Relaxed structures from a DFT study of these cases:
- the reaction O-H* + RuCp2 → O-Ru(C5H5)* + CpH (RuCp2 = bis(cyclopentadienyl)ruthenium) on Cu2O(100) with 5.6 bridging OH per nm² (a model of copper's native oxide)
- the reaction RuCp2 → Ru(C5H5)* + C5H5* (RuCp2 = bis(cyclopentadienyl)ruthenium) on Cu2O(100) with 5.6 bridging OH per nm² (a model of copper's native oxide)
- the reaction RuCp2 → C10H9Ru* + H* (by C-H scission; RuCp2 = bis(cyclopentadienyl)ruthenium) on Cu2O(100) with 5.6 bridging OH per nm² (a model of copper's native oxide)
- bis(cyclopentadienyl)ruthenium adsorbed on Cu2O(100) with 5.6 bridging OH per nm² (a model of copper's native oxide)
- the reaction RuCp2 → C10H9Ru* + H* (by C-H scission, and then H2O leaves to the gas, taking the surface's OH with it; RuCp2 = bis(cyclopentadienyl)ruthenium) on Cu2O(100) with 5.6 bridging OH per nm² (a model of copper's native oxide)

They can include metastable forms and reference structures, such as a clean host or a free molecule. Learned potentials proposed many of the starting structures, and made any amorphous part.

A slab (C10Cu64H24O39Ru), relaxed in r2SCAN+rVV10 with the first 56 atoms held:
138
Lattice="11.9648 0 0 0 11.9648 0 0 0 30" pbc="T T F"
H 2.984 0.804 6.008
H 8.967 0.816 6.012
H 5.975 3.802 6.002
H 11.955 3.81 6.005
H 2.991 6.791 6.003
H 8.97 6.787 6
H -0.001 9.783 6.015
H 5.982 9.79 6.003
O 5.976 2.989 6.521
O 11.957 2.994 6.521
O 2.989 5.976 6.522
O 8.971 5.975 6.521
O 5.98 8.975 6.521
O 11.962 8.967 6.53
O 2.984 11.954 6.526
O 8.966 11.963 6.525
Cu 1.565 0.014 7.71
Cu 4.402 0.014 7.711
Cu 7.549 0.019 7.712
Cu 10.384 0.017 7.71
Cu 1.411 3.013 7.706
Cu 4.558 3.011 7.706
Cu 7.394 3.013 7.707
Cu 10.54 3.014 7.707
Cu 1.57 6.001 7.706
Cu 4.406 5.999 7.708
Cu 7.552 5.999 7.706
Cu 10.388 6.001 7.708
Cu 1.416 8.988 7.714
Cu 4.563 8.997 7.706
Cu 7.397 8.995 7.708
Cu 10.542 8.988 7.713
O 5.975 0.001 8.656
O 2.984 2.988 8.651
O 8.967 2.99 8.653
O 5.98 5.982 8.652
O 11.962 5.983 8.652
O 2.992 8.972 8.655
O 8.968 8.971 8.656
O 11.957 11.963 8.655
Cu 2.983 1.487 9.714
Cu 5.978 1.505 9.71
Cu 8.969 1.488 9.714
Cu 11.958 1.503 9.708
Cu 2.985 4.491 9.708
Cu 5.98 4.481 9.716
Cu 8.97 4.493 9.71
Cu 11.96 4.482 9.714
Cu 2.989 7.469 9.715
Cu 5.978 7.486 9.708
Cu 8.969 7.469 9.718
Cu 11.961 7.485 9.71
Cu 2.986 10.476 9.71
Cu 5.977 10.464 9.718
Cu 8.969 10.476 9.71
Cu 11.958 10.46 9.715
O 0.033 2.987 10.789
O 5.968 2.989 10.792
O 3.014 5.979 10.786
O 8.867 5.977 10.781
O 0.1 8.971 10.793
O 5.942 8.972 10.797
O 2.965 11.962 10.784
O 8.981 11.963 10.794
Cu 10.493 2.968 11.847
Cu 1.477 5.992 11.8
Cu 10.393 5.96 11.793
Cu 7.482 8.971 11.809
Cu 10.537 8.97 11.814
Cu 1.53 3.048 11.866
Cu 7.471 2.968 11.853
Cu 4.495 3.058 11.89
Cu 4.465 5.997 11.921
Cu 7.404 5.978 11.897
Cu 1.572 8.888 11.914
Cu 4.495 8.902 11.939
Cu 1.481 11.943 11.865
Cu 4.454 11.938 11.856
Cu 10.486 11.943 11.86
Cu 7.472 11.958 11.851
O 11.909 5.956 12.817
O 9.013 8.968 12.839
O 8.985 2.953 12.901
O 5.958 11.94 12.904
O 3.01 3.167 12.96
O 5.941 5.987 13.017
O 3.032 8.814 13.048
O 0.005 11.922 12.956
Cu 2.94 1.536 13.789
Cu 11.934 4.392 13.789
Cu 9.006 4.537 13.835
Cu 2.828 4.858 13.776
Cu 9.04 7.388 13.793
Cu 11.87 7.527 13.771
Cu 6.251 10.394 13.846
Cu 2.898 10.513 13.756
Cu 9.075 10.534 13.808
Cu 9.054 1.382 13.851
Cu 6.058 1.54 13.857
Cu 0.033 1.559 13.862
Cu 6.119 4.378 13.885
Cu 6.225 7.561 13.915
Cu 0.032 10.327 13.881
Cu 2.927 7.264 14.124
O 2.826 0.043 14.865
O 11.952 3.005 15.019
O 9.009 5.977 15
O 11.882 8.881 15.032
O 6.479 9.002 15.046
O 9.086 11.925 15.035
O 6.14 2.945 15.053
H 7.398 9.006 15.347
C 2.741 5.872 15.436
H 3.558 0.025 15.494
H 6.987 2.91 15.515
H 0.807 3.051 15.527
H 9.824 5.971 15.517
H 9.927 11.926 15.51
H 0.722 8.737 15.558
H 4.279 9.66 15.649
H 0.557 6.189 15.917
H 4.854 5.419 16.083
C 1.551 5.948 16.274
C 3.815 5.54 16.359
H 1.741 10.119 16.478
C 3.854 9.392 16.605
C 2.502 9.588 17.031
Ru 2.977 7.426 17.058
C 1.883 5.623 17.619
H 5.617 8.498 17.633
C 3.286 5.365 17.669
C 4.575 8.776 17.667
C 2.386 9.08 18.359
H 1.199 5.583 18.453
H 3.851 5.101 18.551
C 3.667 8.58 18.752
H 1.492 9.082 18.963
H 3.904 8.126 19.703
